Relaxed structures: P63/mmc Zr(10-10) on P21 HfZrO4(001) [ferroelectric hafnia (100)]

3 cells of Zr(10-10) on 2 of HfZrO4(001), with [0001] along [010]; the film is strained by +3.8% and −1.6% in the plane and −1.2% along its normal. The learned potential PET-MAD placed the film on the substrate, for up to three pairs of terminations. DFT then relaxed up to 6 Å on each side of the interface, with the rest of the substrate held and the rest of the film rigid, and the same atoms of each slab alone.

The interface (Hf16O64Zr46), relaxed in r2SCAN+rVV10:
126
Lattice="0 5.0603 0 -10.0787 0 0 0 0 48" pbc="T T F"
O -10.071 1.216 7.397
O -5.032 1.216 7.397
O -7.593 3.902 7.587
O -2.554 3.902 7.587
Hf -8.872 2.496 8.326
Hf -3.832 2.496 8.326
Hf -6.269 0.032 8.509
Hf -1.23 0.032 8.509
O -7.369 1.572 9.193
O -2.33 1.572 9.193
O -9.978 3.769 9.434
O -4.938 3.769 9.434
O -9.982 1.246 9.98
O -4.943 1.246 9.98
O -7.303 4.206 10.322
O -2.263 4.206 10.322
Zr -6.247 2.51 10.937
Zr -1.208 2.51 10.937
Zr -8.889 0.005 11.229
Zr -3.85 0.005 11.229
O -7.906 1.769 11.818
O -2.867 1.769 11.818
O -5.218 3.786 12.252
O -0.178 3.786 12.252
O -5.236 1.26 12.556
O -0.197 1.26 12.556
O -7.907 4.335 13.035
O -2.868 4.335 13.035
Hf -8.916 2.516 13.557
Hf -3.877 2.516 13.557
Hf -6.209 5.046 13.892
Hf -1.169 5.046 13.892
O -7.218 1.805 14.414
O -2.179 1.805 14.414
O -9.878 3.782 14.94
O -4.838 3.782 14.94
O -9.887 1.254 15.109
O -4.848 1.254 15.109
O -7.185 4.362 15.652
O -2.145 4.362 15.652
Zr -6.22 2.51 16.183
Zr -1.181 2.51 16.183
Zr -8.904 5.04 16.513
Zr -3.864 5.04 16.513
O -7.939 1.832 17.043
O -2.9 1.832 17.043
O -5.237 3.784 17.586
O -0.197 3.784 17.586
O -5.246 1.252 17.756
O -0.206 1.252 17.756
O -7.906 4.335 18.281
O -2.866 4.335 18.281
Hf -8.915 2.516 18.803
Hf -3.876 2.516 18.803
Hf -6.208 5.046 19.139
Hf -1.168 5.046 19.139
O -7.217 1.805 19.661
O -2.177 1.805 19.661
O -9.877 3.782 20.186
O -4.837 3.782 20.186
O -9.886 1.254 20.356
O -4.846 1.254 20.356
O -7.184 4.362 20.899
O -2.144 4.362 20.899
Zr -6.219 2.51 21.429
Zr -1.18 2.51 21.429
Zr -8.902 5.04 21.76
Zr -3.863 5.04 21.76
O -7.938 1.832 22.29
O -2.899 1.832 22.29
O -5.215 3.776 22.815
O -0.194 3.794 22.787
O -5.273 1.246 23.02
O -0.213 1.26 23.013
O -7.854 4.286 23.511
O -2.873 4.367 23.58
Hf -8.949 2.565 24.032
Hf -3.872 2.499 24.054
Hf -1.226 0.099 24.426
Hf -6.178 4.998 24.393
O -2.219 1.882 24.961
O -7.403 1.588 25.07
O -9.882 3.942 25.319
O -4.8 3.737 25.414
O -4.885 1.212 25.62
O -9.949 1.457 25.597
O -7.101 4.209 26.171
O -2.027 4.535 26.386
Zr -8.735 0.24 26.673
Zr -6.159 2.466 26.703
Zr -1.129 2.695 26.76
Zr -3.95 4.994 27.033
O -2.741 1.601 27.581
O -7.549 1.532 27.949
O -9.703 3.931 28.038
O -5.107 3.607 28.209
Zr -1.468 0.131 28.75
Zr -3.298 2.562 29.414
Zr -8.393 0.123 29.483
Zr -6.571 2.532 29.725
Zr -0.014 2.643 29.76
Zr -4.904 5.041 29.962
Zr -2.894 0.314 31.72
Zr -10.024 0.179 31.859
Zr -6.752 0.268 31.962
Zr -4.851 2.753 32.36
Zr -8.293 2.738 32.456
Zr -1.52 2.74 32.589
Zr -8.321 0.187 34.508
Zr -4.961 0.187 34.508
Zr -1.601 0.187 34.508
Zr -9.999 2.716 35.36
Zr -6.639 2.716 35.36
Zr -3.28 2.716 35.36
Zr -10.014 0.193 37.295
Zr -6.654 0.193 37.295
Zr -3.295 0.193 37.295
Zr -8.329 2.72 38.058
Zr -4.97 2.72 38.058
Zr -1.61 2.72 38.058
Zr -8.341 0.188 39.944
Zr -4.981 0.188 39.944
Zr -1.622 0.188 39.944
Zr -10.023 2.718 40.646
Zr -6.663 2.718 40.646
Zr -3.304 2.718 40.646

The strained slab of P63/mmc Zr(10-10) alone (Zr30), relaxed in r2SCAN+rVV10:
30
Lattice="0 5.0603 0 -10.0787 0 0 0 0 25.6" pbc="T T F"
Zr -8.545 0.093 6.918
Zr -5.185 0.093 6.918
Zr -1.826 0.093 6.918
Zr -6.867 2.623 7.725
Zr -3.508 2.623 7.725
Zr -0.148 2.623 7.725
Zr -6.86 0.093 9.626
Zr -3.5 0.093 9.626
Zr -0.141 0.093 9.626
Zr -8.54 2.623 10.443
Zr -5.181 2.623 10.443
Zr -1.821 2.623 10.443
Zr -8.537 0.091 12.373
Zr -5.177 0.091 12.373
Zr -1.818 0.091 12.373
Zr -6.856 2.621 13.226
Zr -3.496 2.621 13.226
Zr -0.137 2.621 13.226
Zr -6.87 0.097 15.161
Zr -3.511 0.097 15.161
Zr -0.151 0.097 15.161
Zr -8.546 2.625 15.924
Zr -5.186 2.625 15.924
Zr -1.827 2.625 15.924
Zr -8.557 0.093 17.81
Zr -5.198 0.093 17.81
Zr -1.838 0.093 17.81
Zr -6.88 2.623 18.511
Zr -3.52 2.623 18.511
Zr -0.16 2.623 18.511
